Relaxed structures: P-3m1 SnS2(0001) on R-3m Ca2AsI(0001)

8 cells of SnS2(0001) on 6 of Ca2AsI(0001), with [11-20] along [1-100]; the film is strained by +3.3% and +3.3% in the plane and −3.0% along its normal. The learned potential PET-MAD placed the film on the substrate, for up to three pairs of terminations. DFT then relaxed up to 6 Å on each side of the interface, with the rest of the substrate held and the rest of the film rigid, and the same atoms of each slab alone.

The interface (18 As, 36 Ca, 18 I, 64 S and 32 Sn atoms), relaxed in r2SCAN+rVV10:
168
Lattice="-6.5579 -3.7862 0 6.5579 -11.3587 0 0 0 60.48" pbc="T T F"
I 4.244 -10.173 7.704
I 2.058 -6.387 7.704
I -0.128 -2.601 7.704
Ca 4.221 -7.662 9.717
Ca 2.035 -3.876 9.717
Ca -0.151 -0.089 9.717
Ca 2.301 -11.297 9.909
Ca 0.115 -7.511 9.909
Ca -2.071 -3.725 9.909
As -0.002 -12.624 11.137
As -2.188 -8.838 11.137
As -4.374 -5.052 11.137
As 2.182 -8.841 11.396
As -0.004 -5.055 11.396
As -2.19 -1.269 11.396
Ca -0.058 -10.132 12.662
Ca 4.423 -10.07 12.745
Ca -2.244 -6.346 12.662
Ca 2.237 -6.284 12.745
Ca -4.43 -2.56 12.662
Ca 0.051 -2.498 12.745
I 2.186 -11.359 14.954
I 0 -7.572 14.954
I 4.372 -7.572 14.954
I -2.186 -3.786 14.954
I 2.186 -3.786 14.954
I 0 0 14.954
Ca 0 -12.621 17.213
Ca -2.186 -8.835 17.213
Ca 2.186 -8.835 17.213
Ca -4.372 -5.048 17.213
Ca 0 -5.048 17.213
Ca -2.186 -1.262 17.213
As 0 -10.097 18.656
As 4.372 -10.097 18.656
As -2.186 -6.31 18.656
As 2.186 -6.31 18.656
As -4.372 -2.524 18.656
As 0 -2.524 18.656
Ca 2.186 -11.359 20.099
Ca 0 -7.572 20.099
Ca 4.372 -7.572 20.099
Ca -2.186 -3.786 20.099
Ca 2.186 -3.786 20.099
Ca 0 0 20.099
I 0 -12.621 22.358
I -2.186 -8.835 22.358
I 2.186 -8.835 22.358
I -4.372 -5.048 22.358
I 0 -5.048 22.358
I -2.186 -1.262 22.358
Ca -0.049 -2.548 24.549
Ca 2.231 -13.849 24.633
Ca 0.05 -10.071 24.634
Ca 4.314 -10.128 24.566
Ca -2.13 -6.277 24.619
Ca 2.14 -6.338 24.55
As 0.003 -15.141 25.895
As -2.183 -11.355 25.898
As -4.364 -7.564 25.871
As -0.001 -7.566 26.142
As -2.185 -3.79 26.14
As 2.169 -11.365 26.153
Ca -2.293 -8.884 27.343
Ca -4.474 -5.114 27.346
Ca -0.126 -12.693 27.374
Ca 0.152 -4.956 27.55
Ca -2.045 -1.198 27.549
Ca 2.313 -8.74 27.558
I 4.425 -10.078 29.498
I 2.349 -6.173 29.517
I 0.183 -2.449 29.521
S -1.221 -5.672 32.71
S 2.059 -3.781 32.726
S 2.045 -11.344 32.814
S -1.213 -9.469 32.77
S 2.06 -7.619 32.791
S -4.521 -3.759 32.765
S -1.268 -1.845 32.789
S 5.356 -9.43 32.857
Sn -3.412 -5.672 34.145
Sn -0.138 -3.774 34.14
Sn 3.142 -13.243 34.226
Sn 6.426 -11.346 34.235
Sn -0.135 -7.568 34.18
Sn 3.143 -5.673 34.166
Sn -0.126 -11.347 34.263
Sn 3.146 -9.46 34.256
S -2.322 -7.557 35.579
S 4.221 -7.533 35.647
S 0.951 -5.661 35.574
S -2.305 -3.809 35.587
S 0.968 -1.907 35.589
S 0.986 -13.26 35.666
S 4.239 -11.351 35.661
S 0.945 -9.449 35.656
S 2.053 -11.354 38.563
S -1.226 -9.461 38.563
S 5.332 -9.461 38.563
S 2.053 -7.568 38.563
S -1.226 -5.675 38.563
S -4.505 -3.781 38.563
S 2.053 -3.781 38.563
S -1.226 -1.888 38.563
Sn 3.146 -13.247 39.983
Sn -0.133 -11.354 39.983
Sn 6.425 -11.354 39.983
Sn 3.146 -9.461 39.983
Sn -0.133 -7.568 39.983
Sn -3.412 -5.675 39.983
Sn 3.146 -5.675 39.983
Sn -0.133 -3.781 39.983
S 0.96 -13.247 41.403
S 4.239 -11.354 41.403
S 0.96 -9.461 41.403
S -2.319 -7.568 41.403
S 4.239 -7.568 41.403
S 0.96 -5.675 41.403
S -2.319 -3.781 41.403
S 0.96 -1.888 41.403
S 2.053 -11.354 44.314
S -1.226 -9.461 44.314
S 5.332 -9.461 44.314
S 2.053 -7.568 44.314
S -1.226 -5.675 44.314
S -4.505 -3.781 44.314
S 2.053 -3.781 44.314
S -1.226 -1.888 44.314
Sn 3.146 -13.247 45.734
Sn -0.133 -11.354 45.734
Sn 6.425 -11.354 45.734
Sn 3.146 -9.461 45.734
Sn -0.133 -7.568 45.734
Sn -3.412 -5.675 45.734
Sn 3.146 -5.675 45.734
Sn -0.133 -3.781 45.734
S 0.96 -13.247 47.154
S 4.239 -11.354 47.154
S 0.96 -9.461 47.154
S -2.319 -7.568 47.154
S 4.239 -7.568 47.154
S 0.96 -5.675 47.154
S -2.319 -3.781 47.154
S 0.96 -1.888 47.154
S 2.053 -11.351 50.077
S -1.226 -9.458 50.077
S 5.332 -9.458 50.077
S 2.053 -7.565 50.077
S -1.226 -5.672 50.077
S -4.505 -3.779 50.077
S 2.053 -3.779 50.077
S -1.226 -1.886 50.077
Sn 3.146 -13.244 51.498
Sn -0.133 -11.35 51.498
Sn 6.425 -11.351 51.498
Sn 3.146 -9.457 51.498
Sn -0.133 -7.564 51.498
Sn -3.412 -5.671 51.498
Sn 3.146 -5.671 51.498
Sn -0.133 -3.778 51.498
S 0.958 -13.243 52.918
S 4.237 -11.35 52.918
S 0.958 -9.457 52.918
S -2.321 -7.564 52.918
S 4.237 -7.564 52.918
S 0.958 -5.671 52.918
S -2.321 -3.777 52.918
S 0.958 -1.884 52.918

The strained slab of P-3m1 SnS2(0001) alone (64 S and 32 Sn atoms), relaxed in r2SCAN+rVV10:
96
Lattice="-6.5579 -3.7862 0 6.5579 -11.3587 0 0 0 33.6" pbc="T T F"
S 2.041 -11.347 6.738
S -1.236 -9.455 6.74
S 5.322 -9.451 6.74
S 2.041 -7.56 6.738
S -1.238 -5.668 6.739
S -4.517 -3.775 6.738
S 2.042 -3.774 6.737
S -1.237 -1.88 6.737
Sn 3.135 -13.24 8.156
Sn -0.143 -11.347 8.158
Sn 6.414 -11.347 8.157
Sn 3.135 -9.454 8.157
Sn -0.144 -7.561 8.157
Sn -3.423 -5.667 8.158
Sn 3.135 -5.668 8.157
Sn -0.144 -3.774 8.156
S 0.949 -13.241 9.579
S 4.227 -11.348 9.578
S 0.949 -9.453 9.579
S -2.331 -7.561 9.58
S 4.228 -7.562 9.579
S 0.948 -5.667 9.578
S -2.33 -3.774 9.577
S 0.948 -1.883 9.578
S 2.042 -11.35 12.507
S -1.237 -9.457 12.507
S 5.321 -9.457 12.507
S 2.042 -7.564 12.507
S -1.237 -5.671 12.507
S -4.516 -3.778 12.507
S 2.042 -3.778 12.507
S -1.237 -1.885 12.507
Sn 3.135 -13.243 13.927
Sn -0.144 -11.35 13.927
Sn 6.414 -11.35 13.927
Sn 3.135 -9.457 13.927
Sn -0.144 -7.564 13.927
Sn -3.423 -5.671 13.927
Sn 3.135 -5.671 13.927
Sn -0.144 -3.778 13.927
S 0.949 -13.243 15.347
S 4.228 -11.35 15.347
S 0.949 -9.457 15.347
S -2.33 -7.564 15.347
S 4.228 -7.564 15.347
S 0.949 -5.671 15.347
S -2.33 -3.778 15.347
S 0.949 -1.885 15.347
S 2.042 -11.35 18.258
S -1.237 -9.457 18.258
S 5.321 -9.457 18.258
S 2.042 -7.564 18.258
S -1.237 -5.671 18.258
S -4.516 -3.778 18.258
S 2.042 -3.778 18.258
S -1.237 -1.885 18.258
Sn 3.135 -13.243 19.678
Sn -0.144 -11.35 19.678
Sn 6.414 -11.35 19.678
Sn 3.135 -9.457 19.678
Sn -0.144 -7.564 19.678
Sn -3.423 -5.671 19.678
Sn 3.135 -5.671 19.678
Sn -0.144 -3.778 19.678
S 0.949 -13.243 21.098
S 4.228 -11.35 21.098
S 0.949 -9.457 21.098
S -2.33 -7.564 21.098
S 4.228 -7.564 21.098
S 0.949 -5.671 21.098
S -2.33 -3.778 21.098
S 0.949 -1.885 21.098
S 2.042 -11.348 24.022
S -1.237 -9.454 24.022
S 5.321 -9.454 24.022
S 2.042 -7.561 24.022
S -1.237 -5.668 24.022
S -4.516 -3.775 24.022
S 2.042 -3.775 24.022
S -1.237 -1.882 24.022
Sn 3.135 -13.24 25.443
Sn -0.144 -11.347 25.443
Sn 6.414 -11.347 25.443
Sn 3.135 -9.454 25.443
Sn -0.144 -7.561 25.443
Sn -3.423 -5.667 25.443
Sn 3.135 -5.667 25.443
Sn -0.144 -3.774 25.443
S 0.947 -13.239 26.863
S 4.226 -11.346 26.863
S 0.947 -9.453 26.863
S -2.332 -7.56 26.863
S 4.226 -7.56 26.863
S 0.947 -5.667 26.863
S -2.332 -3.774 26.863
S 0.947 -1.881 26.863
